Relaxed structures from a DFT study of these cases:
- an O vacancy with added NH near the interface of amorphous Al2O3 on amorphous InGaZn4O7
- an O vacancy near the interface of amorphous Al2O3 on amorphous InGaZn4O7

They can include metastable forms and reference structures, such as a clean host or a free molecule. Learned potentials proposed many of the starting structures, and made any amorphous part.

A periodic cell (Al52Ga11HIn11NO154Zn44, charge +1, net moment 1 μB), relaxed in r2SCAN:
274
Lattice="11 0 0 0 11 0 0 0 25.5228" pbc="T T T"
O 2.19 0.318 0.012
Al 3.63 1.351 0.053
Zn 3.567 4.38 0.05
Zn 0.557 1.314 0.211
O 5.516 3.871 0.177
O 8.571 7.756 0.187
Al 10.691 4.564 0.355
Zn 2.262 6.959 0.376
Zn 10.527 7.895 0.432
Zn 5.097 8.637 0.398
Ga 6.654 0.502 0.515
O 7.013 9.731 0.597
In 7.571 5.817 0.674
O 3.214 8.833 0.798
Zn 8.629 2.305 1.426
O 2.999 5.588 1.444
O 6.023 7.197 1.446
O 3.955 1.875 1.711
O 10.428 1.543 1.845
O 6.884 1.363 2.127
O 7.76 3.978 2.069
O 10.856 4.457 2.148
O 0.877 7.59 2.081
In 7.753 8.449 2.137
In 5.704 3.183 2.277
Zn 4.472 6.503 2.381
Zn 1.359 5.687 2.576
O 8.712 6.595 2.58
Zn 2.359 8.882 2.631
Zn 10.711 10.886 2.816
Ga 3.052 0.936 3.044
O 9.54 9.348 2.994
O 1.672 10.666 3.05
Zn 0.344 2.764 3.17
O 4.881 4.863 3.33
Zn 10.484 7.652 3.505
In 8.95 4.801 3.638
O 3.798 7.888 3.617
O 6.959 9.559 3.689
Zn 6.338 0.589 3.835
O 2.166 2.412 3.816
O 4.419 10.956 3.787
O 5.467 2.479 4.401
O 1.951 5.439 4.443
Zn 5.239 8.962 4.431
Ga 8.663 9.986 4.647
O 10.206 3.352 4.714
In 3.439 3.83 4.66
O 10.296 0.143 4.82
Zn 5.746 5.748 4.835
O 0.946 8.358 4.815
O 9.954 6.301 5.051
Zn 2.619 7.266 5.064
Zn 1.064 10.312 5.187
O 7.566 4.988 5.269
O 7.674 0.423 5.367
Zn 4.332 0.585 5.642
O 6.376 7.374 5.575
In 0.382 4.813 5.749
Zn 9.441 1.571 5.909
Ga 8.146 6.825 5.92
O 8.927 8.632 5.887
O 2.483 0.269 6.14
O 4.658 4.647 6.097
In 6.46 3.232 6.179
O 4.988 9.751 6.206
In 10.805 7.949 6.571
O 1.848 3.579 6.661
O 3.287 7.673 6.819
Zn 6.614 10.774 6.884
O 5.418 1.45 7.038
Zn 1.533 1.656 6.955
O 8.222 2.473 7.149
Zn 5.372 8.113 7.221
Zn 2.945 9.601 7.315
O 0.581 6.156 7.429
O 0.869 9.485 7.417
O 10.736 1.491 7.575
O 8.703 6.78 7.746
Zn 4.682 5.107 7.974
O 6.246 4.012 8.227
Zn 2.361 6.782 8.217
O 6.712 9.564 8.377
Zn 9.721 2.849 8.546
Ga 1.983 3.811 8.518
O 5.581 6.74 8.549
Zn 0.105 10.829 8.55
Zn 4.249 1.173 8.555
Zn 7.017 2.324 8.774
O 2.591 2.11 8.909
Zn 7.294 5.569 8.87
Zn 10.229 5.698 8.908
O 3.859 10.287 8.923
O 3.121 5.093 9.139
In 8.285 8.436 9.07
O 0.401 3.984 9.409
O 8.804 4.423 9.4
O 9.515 10.063 9.537
O 5.717 1.359 9.908
O 2.392 7.665 9.87
Zn 5.648 10.174 10.032
O 8.592 1.982 10.089
O 10.443 7.109 10.232
O 1.15 10.953 10.217
O 7.509 7.026 10.402
Zn 5.499 7.267 10.401
Ga 8.526 0.253 10.674
In 2.827 9.578 10.661
In 2.167 1.669 10.965
Ga 1.087 7.192 11.04
Ga 8.453 3.63 11.142
Zn 3.459 5.091 11.179
Zn 10.755 9.802 11.166
O 7.179 10.221 11.237
O 4.729 8.811 11.272
Ga 5.455 2.4 11.384
O 6.639 3.841 11.394
Zn 0.379 4.355 11.351
O 3.76 3.17 11.579
Zn 8.971 6.91 11.669
O 3.461 0.277 11.807
O 9.604 4.925 11.893
O 4.904 6.122 11.942
O 1.668 5.704 12.047
O 1.161 8.771 11.982
O 9.726 0.169 12.078
O 0.696 2.604 12.147
O 9.309 8.552 12.643
Zn 6.385 5.249 12.788
Ga 10.213 1.684 12.885
O 8.587 2.592 12.934
Zn 4.671 7.811 13.005
Zn 7.685 9.564 12.986
O 5.712 1.472 13.05
Al 4.142 0.518 13.393
Zn 10.963 8.673 13.597
O 7.879 6.162 13.67
Zn 4.261 3.361 13.792
Zn 9.613 5.371 13.79
O 2.913 7.488 13.902
Al 1.884 6.03 13.999
Ga 7.123 2.374 14.098
O 0.129 6.746 14.141
O 6.307 8.338 14.096
O 3.246 1.722 14.212
Zn 1.564 2.637 14.231
O 2.687 4.435 14.222
N 6.101 3.996 14.337
O 4.192 9.979 14.343
O 0.07 1.347 14.428
O 7.206 10.652 14.596
O 10.526 3.95 14.69
O 1.205 9.699 14.729
H 9.94 3.192 14.845
Al 2.8 8.923 14.917
Al 7.527 7.335 14.985
Al 5.769 9.775 15.25
Al 0.334 0.036 15.523
O 7.931 1.917 15.77
O 9.076 7.876 15.781
O 1.403 5.729 15.942
O 9.698 10.462 15.945
Al 8.101 0.192 15.992
O 4.267 5.747 16.015
Al 10.949 6.901 15.958
Al 3.032 4.395 16.129
Al 5.891 4.836 16.066
O 4.642 3.296 16.172
O 1.633 3.192 16.256
O 6.752 6.444 16.262
Al 0.14 4.266 16.39
O 5.364 0.194 16.536
O 3.111 8.374 16.553
O 6.33 8.907 16.701
O 10.031 5.672 16.777
O 0.936 0.522 17.017
O 7.417 4.223 16.979
O 0.328 8.304 17.004
Al 9.703 9.032 16.979
Al 4.894 1.807 17.117
O 10.044 3.168 17.254
Al 1.649 1.967 17.534
Al 8.074 2.639 17.467
Al 3.554 6.488 17.493
Al 8.547 5.383 17.664
O 7.745 10.932 17.727
Al 6.413 7.477 17.828
Al 1.901 8.665 17.826
O 3.33 1.528 17.93
O 3.047 4.747 17.925
Al 6.079 10.25 17.981
O 6.239 2.356 18.196
O 5.04 6.538 18.48
O 7.752 6.624 18.639
O 2.404 7.204 18.625
O 9.492 9.414 18.69
O 2.236 10.043 18.835
O 8.921 1.867 18.915
O 1.162 2.929 18.934
Al 10.259 3.111 19.095
O 5.956 8.826 19.086
Al 8.963 0.128 19.22
O 9.112 4.545 19.195
O 5.116 0.155 19.325
Al 3.353 0.347 19.256
Al 2.532 4.176 19.506
Al 5.78 3.092 19.717
O 3.977 3.105 20.099
O 6.455 4.688 20.102
O 1.13 5.287 20.061
Al 5.199 5.921 20.13
O 0.737 8.409 20.141
Al 10.008 8.484 20.085
Al 8.157 5.63 20.233
O 10.692 0.246 20.269
Al 2.013 6.959 20.342
Al 1.196 10.142 20.427
O 9.363 6.969 20.511
O 3.562 5.574 20.641
Al 5.04 8.639 20.592
O 7.787 10.845 20.554
O 2.467 0.417 20.794
Al 6.126 0.344 20.869
O 10.553 3.021 20.931
O 3.31 8.332 20.987
O 5.942 2.07 21.151
O 5.865 7.16 21.215
Al 0.567 4.369 21.431
Al 10.761 1.426 21.67
O 9.522 9.183 21.656
O 5.313 9.986 21.666
Al 4.297 2.626 21.847
O 2.183 3.767 22.044
O 8.345 5.566 22.084
O 1.825 6.637 22.148
Al 9.034 7.304 22.228
Al 8.425 10.495 22.234
O 0.967 10.057 22.365
O 9.251 1.139 22.532
Al 3.281 5.329 22.522
Al 2.369 0.315 22.586
O 3.985 1.144 22.768
O 4.722 4.084 22.817
Al 2.971 8.069 22.762
O 1.084 1.607 22.938
O 6.854 0.319 23.002
O 10.777 4.812 22.97
O 7.633 7.946 23.033
Al 5.975 7.222 23.114
O 4.208 6.826 23.168
O 10.442 7.5 23.309
O 7.554 3.376 23.413
Al 8.956 4.576 23.367
Al 10.632 9.317 23.394
Al 5.082 10.566 23.397
O 3.266 9.848 23.501
Al 7.913 1.659 23.563
Al 0.821 6.35 23.674
Al 1.652 3.25 23.776
O 8.979 9.955 23.907
Al 6.04 4.214 24.015
O 2.278 5.082 24.098
O 5.754 8.872 24.113
O 6.524 5.881 24.241
O 1.942 7.863 24.242
Al 7.713 8.899 24.573
O 3.034 2.729 24.752
Al 2.134 9.57 25.03
O 5.059 0.418 25.093
O 0.401 3.144 25.112
O 9.078 4.723 25.147
O 0.31 9.547 25.106
O 8.033 1.471 25.288
O 0.349 6.132 25.44

A periodic cell (Al52Ga11HIn11NO154Zn44, charge -1, net moment 1 μB), relaxed in r2SCAN:
274
Lattice="11 0 0 0 11 0 0 0 25.5228" pbc="T T T"
Al 3.615 1.348 0.045
Zn 3.555 4.388 0.057
Zn 0.549 1.325 0.228
O 5.503 3.878 0.165
O 8.556 7.747 0.172
Al 10.675 4.568 0.354
Zn 2.22 6.981 0.414
Zn 5.078 8.627 0.396
Ga 6.634 0.493 0.522
Zn 10.504 7.892 0.464
O 7 9.723 0.587
In 7.554 5.8 0.682
O 3.197 8.848 0.796
Zn 8.608 2.291 1.443
O 2.982 5.594 1.443
O 5.996 7.192 1.429
O 3.944 1.861 1.7
O 10.41 1.536 1.832
O 6.862 1.357 2.124
O 7.737 3.969 2.06
O 10.846 4.456 2.138
O 0.872 7.589 2.083
In 7.74 8.437 2.136
In 5.681 3.184 2.291
Zn 4.456 6.503 2.398
O 8.671 6.571 2.544
Zn 1.348 5.672 2.601
Zn 2.359 8.891 2.655
Zn 10.721 10.881 2.816
O 9.54 9.338 2.968
O 1.671 10.673 3.018
Ga 3.045 0.944 3.06
Zn 0.323 2.76 3.175
O 4.858 4.863 3.338
Zn 10.498 7.669 3.537
In 8.93 4.8 3.641
O 3.794 7.899 3.627
O 6.956 9.576 3.666
O 2.153 2.423 3.802
O 4.411 10.963 3.801
Zn 6.326 0.607 3.853
O 5.471 2.484 4.405
Zn 5.247 8.971 4.443
O 1.936 5.459 4.462
Ga 8.655 10.005 4.624
O 10.181 3.344 4.708
In 3.408 3.835 4.704
O 10.289 0.152 4.799
Zn 5.734 5.758 4.839
O 0.943 8.379 4.834
O 9.942 6.318 5.03
Zn 2.61 7.279 5.086
Zn 1.028 10.325 5.25
O 7.558 5.012 5.277
O 7.676 0.436 5.36
O 6.363 7.396 5.562
Zn 4.337 0.589 5.667
In 0.357 4.812 5.77
Zn 9.444 1.595 5.894
Ga 8.137 6.858 5.915
O 8.922 8.654 5.855
O 2.485 0.275 6.149
O 4.66 4.668 6.106
In 6.465 3.249 6.182
O 5.045 9.779 6.214
In 10.781 7.959 6.595
O 1.871 3.586 6.651
O 3.287 7.723 6.833
Zn 6.651 10.803 6.915
Zn 1.543 1.661 7
O 5.429 1.469 7.056
O 8.216 2.474 7.142
Zn 5.374 8.149 7.226
Zn 2.909 9.628 7.349
O 0.591 6.18 7.442
O 0.824 9.534 7.41
O 10.732 1.497 7.577
O 8.727 6.848 7.741
Zn 4.695 5.121 7.984
O 6.26 4.036 8.223
Zn 2.365 6.807 8.226
O 6.766 9.621 8.434
Zn 9.718 2.882 8.519
Ga 1.996 3.84 8.512
O 5.607 6.764 8.53
Zn 4.248 1.19 8.564
Zn 0.068 10.847 8.602
Zn 7.004 2.335 8.778
Zn 7.312 5.616 8.85
O 2.585 2.126 8.897
Zn 10.256 5.724 8.933
O 3.874 10.306 8.919
O 3.13 5.128 9.136
In 8.363 8.492 9.112
O 0.421 4.007 9.418
O 8.811 4.47 9.353
O 9.536 10.126 9.67
O 5.694 1.388 9.937
O 2.386 7.717 9.871
O 8.585 2.032 10.054
Zn 5.723 10.247 10.073
O 1.178 10.965 10.227
O 10.442 7.137 10.262
O 7.528 7.093 10.422
Zn 5.523 7.319 10.368
In 2.857 9.617 10.665
Ga 8.591 0.366 10.806
In 2.14 1.703 10.963
Ga 8.435 3.663 11.099
Ga 1.088 7.256 11.056
Zn 3.452 5.112 11.187
O 6.61 3.895 11.302
O 4.781 8.874 11.25
Ga 5.412 2.474 11.379
Zn 0.408 4.401 11.363
Zn 10.804 9.95 11.351
O 7.189 10.397 11.369
O 3.716 3.197 11.544
Zn 8.968 6.951 11.727
O 3.454 0.316 11.828
O 9.606 4.929 11.843
O 4.902 6.18 11.898
O 1.205 8.808 12.04
O 1.7 5.767 12.063
O 9.825 0.39 12.161
O 0.733 2.666 12.167
Zn 6.365 5.284 12.709
O 9.401 8.643 12.654
O 8.465 2.575 12.856
Zn 4.74 7.872 12.968
Zn 7.752 9.589 13.019
O 5.595 1.641 13.143
Ga 10.195 1.951 13.099
Al 4.086 0.54 13.424
O 8.005 6.245 13.603
Zn 0.021 8.612 13.676
Zn 9.715 5.335 13.767
O 3.024 7.538 13.882
Zn 4.33 3.258 14.034
Al 2.017 6.077 14.009
Ga 7.13 2.357 14.117
Zn 1.565 2.715 14.137
O 6.345 8.341 14.106
O 2.757 4.441 14.227
O 0.234 6.699 14.23
O 3.171 1.667 14.317
O 4.226 9.993 14.34
O 0.181 1.275 14.441
O 10.54 3.772 14.396
N 6.389 4.119 14.38
H 7.3 4.598 14.394
O 7.217 10.663 14.609
O 1.246 9.639 14.834
Al 2.863 8.925 14.945
Al 7.572 7.321 14.969
Al 5.791 9.774 15.251
Al 0.373 0.01 15.558
O 7.841 1.879 15.796
O 9.039 7.836 15.851
Al 8.139 0.173 15.998
O 4.346 5.706 16.035
O 1.824 6.007 15.983
O 9.726 10.42 15.971
O 4.586 3.251 16.122
Al 10.762 3.794 16.112
Al 2.965 4.445 16.139
Al 5.888 4.788 16.11
Al 0.198 6.722 16.053
O 6.826 6.391 16.25
O 1.496 3.267 16.26
O 5.326 0.169 16.553
O 10.112 5.44 16.608
O 3.185 8.424 16.595
O 6.348 8.908 16.704
Al 9.737 8.964 16.98
O 0.911 0.539 17.068
Al 4.83 1.792 17.087
O 7.396 4.176 17.051
O 0.341 8.197 17.073
O 9.862 2.893 17.26
Al 3.51 6.491 17.424
Al 1.617 2.007 17.528
Al 7.968 2.543 17.529
Al 8.564 5.385 17.571
O 7.733 10.99 17.741
Al 6.423 7.464 17.802
Al 1.929 8.661 17.836
O 3.287 1.542 17.938
O 3.067 4.721 17.937
Al 6.069 10.248 17.983
O 6.153 2.331 18.195
O 5.028 6.553 18.448
O 7.785 6.615 18.593
O 2.42 7.202 18.635
O 9.487 9.425 18.681
O 2.219 10.042 18.849
O 1.098 2.935 18.936
O 8.783 1.9 19.093
Al 10.2 3.078 19.111
O 9.185 4.588 19.123
O 5.977 8.821 19.085
Al 8.935 0.136 19.246
O 5.084 0.133 19.337
Al 3.325 0.356 19.259
Al 2.506 4.18 19.495
Al 5.739 3.087 19.716
O 3.941 3.095 20.107
O 6.453 4.681 20.061
O 1.13 5.296 20.073
Al 5.192 5.922 20.09
Al 10.004 8.5 20.078
Al 8.182 5.626 20.173
O 0.731 8.412 20.158
O 10.672 0.254 20.27
Al 2.021 6.96 20.345
Al 1.18 10.146 20.434
O 9.35 6.986 20.487
O 3.566 5.571 20.64
Al 5.038 8.634 20.578
O 7.754 10.801 20.565
O 2.445 0.422 20.802
Al 6.103 0.336 20.876
O 10.525 3.028 20.948
O 3.309 8.329 20.987
O 5.91 2.063 21.147
O 5.857 7.149 21.196
Al 0.559 4.366 21.43
Al 10.739 1.429 21.678
O 9.519 9.187 21.655
O 5.298 9.973 21.671
Al 4.262 2.623 21.85
O 2.178 3.76 22.042
O 8.357 5.549 22.039
O 1.828 6.638 22.149
Al 9.027 7.295 22.208
Al 8.402 10.48 22.239
O 0.946 10.068 22.372
O 9.229 1.126 22.532
Al 3.279 5.326 22.516
Al 2.346 0.316 22.599
O 3.964 1.139 22.772
O 4.712 4.078 22.81
Al 2.972 8.061 22.765
O 1.064 1.616 22.934
O 6.832 0.317 22.998
O 10.774 4.813 22.967
O 7.627 7.942 23.012
Al 5.972 7.211 23.096
O 4.209 6.817 23.163
O 10.437 7.491 23.286
O 7.543 3.372 23.397
Al 8.944 4.577 23.352
Al 10.614 9.306 23.394
Al 5.066 10.552 23.399
O 3.255 9.835 23.492
Al 7.893 1.655 23.564
Al 0.819 6.351 23.677
Al 1.641 3.258 23.779
O 8.96 9.945 23.907
Al 6.03 4.21 24.008
O 2.27 5.081 24.09
O 5.746 8.858 24.105
O 6.535 5.872 24.211
O 1.941 7.854 24.243
Al 7.696 8.885 24.57
O 3.028 2.735 24.749
Al 2.116 9.563 25.024
O 5.041 0.405 25.087
O 0.394 3.152 25.108
O 9.067 4.722 25.129
O 0.293 9.526 25.101
O 8.006 1.469 25.286
O 0.332 6.136 25.434
O 2.168 0.324 25.475

A periodic cell (Al52Ga11HIn11NO154Zn44, charge -1, net moment 1 μB), relaxed in r2SCAN:
274
Lattice="11 0 0 0 11 0 0 0 25.5228" pbc="T T T"
Al 3.615 1.361 0.041
Zn 3.543 4.389 0.064
Zn 0.544 1.33 0.234
O 5.489 3.87 0.172
O 8.556 7.762 0.184
Al 10.675 4.571 0.357
Zn 2.218 6.991 0.421
Zn 5.075 8.641 0.409
Ga 6.633 0.506 0.524
Zn 10.503 7.898 0.477
O 7 9.737 0.597
In 7.553 5.813 0.695
O 3.194 8.859 0.803
Zn 8.607 2.303 1.449
O 2.979 5.6 1.445
O 5.995 7.205 1.442
O 3.934 1.873 1.697
O 10.406 1.54 1.837
O 6.861 1.367 2.128
O 7.728 3.976 2.066
O 10.844 4.457 2.141
O 0.869 7.591 2.085
In 7.737 8.445 2.146
In 5.672 3.187 2.297
Zn 4.455 6.503 2.402
Zn 1.346 5.674 2.603
O 8.671 6.576 2.551
Zn 2.352 8.895 2.661
Zn 10.711 10.885 2.824
O 9.535 9.339 2.983
O 1.663 10.678 3.011
Ga 3.038 0.947 3.053
Zn 0.323 2.762 3.179
O 4.854 4.865 3.346
Zn 10.492 7.665 3.538
In 8.927 4.799 3.643
O 3.786 7.898 3.625
O 6.952 9.572 3.683
Zn 6.33 0.6 3.846
O 2.151 2.425 3.802
O 4.413 10.959 3.774
O 5.456 2.477 4.41
Zn 5.23 8.976 4.441
O 1.93 5.457 4.462
Ga 8.656 9.999 4.644
O 10.178 3.343 4.711
In 3.404 3.837 4.713
O 10.286 0.148 4.808
Zn 5.731 5.761 4.848
O 0.941 8.374 4.825
O 9.936 6.317 5.032
Zn 2.607 7.273 5.085
Zn 1.032 10.322 5.249
O 7.553 5.003 5.276
O 7.672 0.438 5.361
Zn 4.338 0.62 5.633
O 6.368 7.397 5.567
In 0.353 4.812 5.774
Zn 9.443 1.599 5.895
Ga 8.14 6.844 5.92
O 8.922 8.652 5.884
O 2.492 0.29 6.12
O 4.665 4.663 6.114
In 6.464 3.245 6.189
O 4.993 9.782 6.206
O 1.88 3.597 6.646
In 10.793 7.964 6.597
O 3.298 7.702 6.826
Zn 6.62 10.807 6.894
O 5.421 1.471 7.042
Zn 1.555 1.671 6.973
O 8.218 2.471 7.155
Zn 5.383 8.143 7.227
Zn 2.962 9.632 7.309
O 0.589 6.181 7.442
O 0.867 9.534 7.382
O 10.743 1.505 7.558
O 8.716 6.807 7.742
Zn 4.701 5.127 7.99
O 6.264 4.032 8.23
Zn 2.377 6.793 8.22
O 6.712 9.587 8.379
Zn 9.732 2.872 8.524
Ga 2.012 3.829 8.512
O 5.604 6.763 8.546
Zn 4.267 1.191 8.567
Zn 0.11 10.855 8.557
Zn 7.022 2.347 8.799
O 2.586 2.104 8.87
Zn 7.314 5.584 8.883
Zn 10.254 5.719 8.93
O 3.865 10.304 8.928
O 3.138 5.114 9.146
In 8.29 8.46 9.07
O 0.433 3.989 9.413
O 8.833 4.443 9.386
O 9.527 10.081 9.534
O 5.726 1.361 9.922
O 2.394 7.688 9.867
Zn 5.665 10.201 10.048
O 8.616 1.998 10.076
O 1.153 10.956 10.221
O 10.462 7.117 10.269
O 7.53 7.049 10.403
Zn 5.519 7.281 10.402
Ga 8.55 0.277 10.675
In 2.838 9.594 10.667
In 2.177 1.68 10.944
Ga 8.469 3.645 11.133
Ga 1.114 7.198 11.058
Zn 3.495 5.071 11.21
Zn 10.747 9.784 11.183
O 7.214 10.225 11.237
O 6.653 3.855 11.316
Zn 0.413 4.368 11.348
O 4.747 8.831 11.277
Ga 5.458 2.43 11.397
O 3.741 3.151 11.488
Zn 8.962 6.942 11.712
O 3.446 0.282 11.828
O 9.638 4.92 11.882
O 4.932 6.137 11.925
O 1.2 8.783 11.997
O 9.766 0.218 12.061
O 1.697 5.715 12.074
O 0.737 2.626 12.167
O 9.375 8.643 12.597
Zn 6.414 5.241 12.807
Ga 10.241 1.722 12.885
O 8.613 2.616 12.929
O 5.747 1.465 13.033
Zn 4.687 7.799 12.998
Zn 7.712 9.581 12.991
Al 4.174 0.542 13.386
O 7.989 6.301 13.59
Zn 0 8.686 13.601
Zn 9.621 5.361 13.777
O 2.933 7.491 13.924
Zn 4.359 3.351 14.007
Al 1.904 6.029 14.018
Ga 7.13 2.494 14.089
O 6.302 8.335 14.107
O 3.286 1.728 14.246
Zn 1.611 2.662 14.208
O 0.148 6.766 14.152
N 6.142 4.064 14.304
O 2.7 4.433 14.262
O 4.201 9.996 14.345
O 0.1 1.375 14.432
O 7.217 10.618 14.619
O 10.529 3.962 14.699
H 9.959 3.191 14.842
O 1.223 9.72 14.751
Al 2.817 8.94 14.915
Al 7.547 7.336 14.967
Al 5.768 9.768 15.249
Al 0.347 0.064 15.526
O 7.937 1.929 15.77
O 9.074 7.907 15.794
O 9.71 10.492 15.949
Al 8.105 0.211 15.982
Al 5.88 4.804 16.02
O 1.384 5.74 15.972
O 4.264 5.755 16.048
Al 10.931 6.912 15.959
Al 3.034 4.387 16.185
O 1.623 3.2 16.286
O 4.575 3.303 16.287
O 6.793 6.427 16.26
Al 0.137 4.282 16.395
O 5.352 0.199 16.555
O 3.11 8.396 16.56
O 6.276 8.896 16.713
O 9.999 5.682 16.767
O 0.921 0.53 17.04
O 7.385 4.208 17.005
O 0.32 8.314 17.012
Al 9.706 9.062 16.977
Al 4.866 1.807 17.147
O 10.048 3.177 17.262
Al 8.059 2.634 17.467
Al 3.537 6.5 17.509
Al 1.634 1.976 17.558
Al 8.503 5.398 17.64
O 7.743 10.917 17.719
Al 6.4 7.473 17.822
Al 1.893 8.683 17.815
O 3.304 1.512 17.968
O 3.005 4.787 17.967
Al 6.067 10.247 17.98
O 6.239 2.322 18.224
O 5.021 6.565 18.501
O 7.73 6.628 18.65
O 2.39 7.236 18.638
O 9.498 9.426 18.696
O 8.917 1.868 18.912
O 2.203 10.042 18.855
O 1.15 2.935 18.967
Al 10.242 3.127 19.093
O 5.978 8.832 19.104
Al 8.951 0.132 19.217
O 9.093 4.556 19.184
O 5.094 0.138 19.341
Al 3.332 0.33 19.277
Al 2.513 4.189 19.535
Al 5.769 3.094 19.718
O 3.968 3.115 20.111
O 6.439 4.69 20.107
O 1.105 5.31 20.074
Al 5.184 5.924 20.137
Al 9.995 8.489 20.091
Al 8.144 5.636 20.225
O 0.719 8.414 20.182
O 10.68 0.256 20.284
Al 1.997 6.976 20.35
Al 1.175 10.146 20.45
O 9.349 6.975 20.51
Al 5.041 8.639 20.593
O 7.778 10.86 20.555
O 3.546 5.581 20.652
O 2.455 0.406 20.816
Al 6.114 0.344 20.87
O 10.519 3.039 20.937
O 3.309 8.336 20.995
O 5.931 2.07 21.154
O 5.855 7.157 21.225
Al 0.537 4.385 21.435
Al 10.743 1.444 21.673
O 9.497 9.189 21.655
O 5.313 9.983 21.675
Al 4.295 2.626 21.851
O 2.157 3.784 22.034
O 8.329 5.572 22.079
O 1.817 6.65 22.157
Al 9.019 7.311 22.228
Al 8.413 10.506 22.238
O 0.943 10.07 22.391
O 9.236 1.15 22.539
Al 3.263 5.334 22.527
Al 2.35 0.322 22.609
O 3.973 1.147 22.771
O 4.706 4.088 22.816
Al 2.966 8.07 22.771
O 1.069 1.626 22.926
O 6.843 0.324 23.003
O 10.754 4.827 22.971
O 7.62 7.95 23.038
Al 5.965 7.222 23.123
O 4.199 6.823 23.175
O 10.431 7.507 23.301
O 7.534 3.382 23.41
Al 8.932 4.588 23.371
Al 10.616 9.318 23.416
Al 5.071 10.561 23.402
O 3.258 9.844 23.496
Al 7.895 1.667 23.572
Al 0.811 6.362 23.685
Al 1.636 3.263 23.773
O 8.965 9.962 23.91
Al 6.02 4.218 24.022
O 2.257 5.086 24.094
O 5.738 8.871 24.118
O 6.517 5.88 24.239
O 1.936 7.865 24.252
Al 7.699 8.903 24.581
O 3.024 2.743 24.741
Al 2.116 9.573 25.031
O 5.043 0.419 25.087
O 0.388 3.155 25.105
O 9.062 4.728 25.145
O 0.293 9.537 25.12
O 8.009 1.478 25.293
O 0.327 6.141 25.44
O 2.168 0.336 25.467
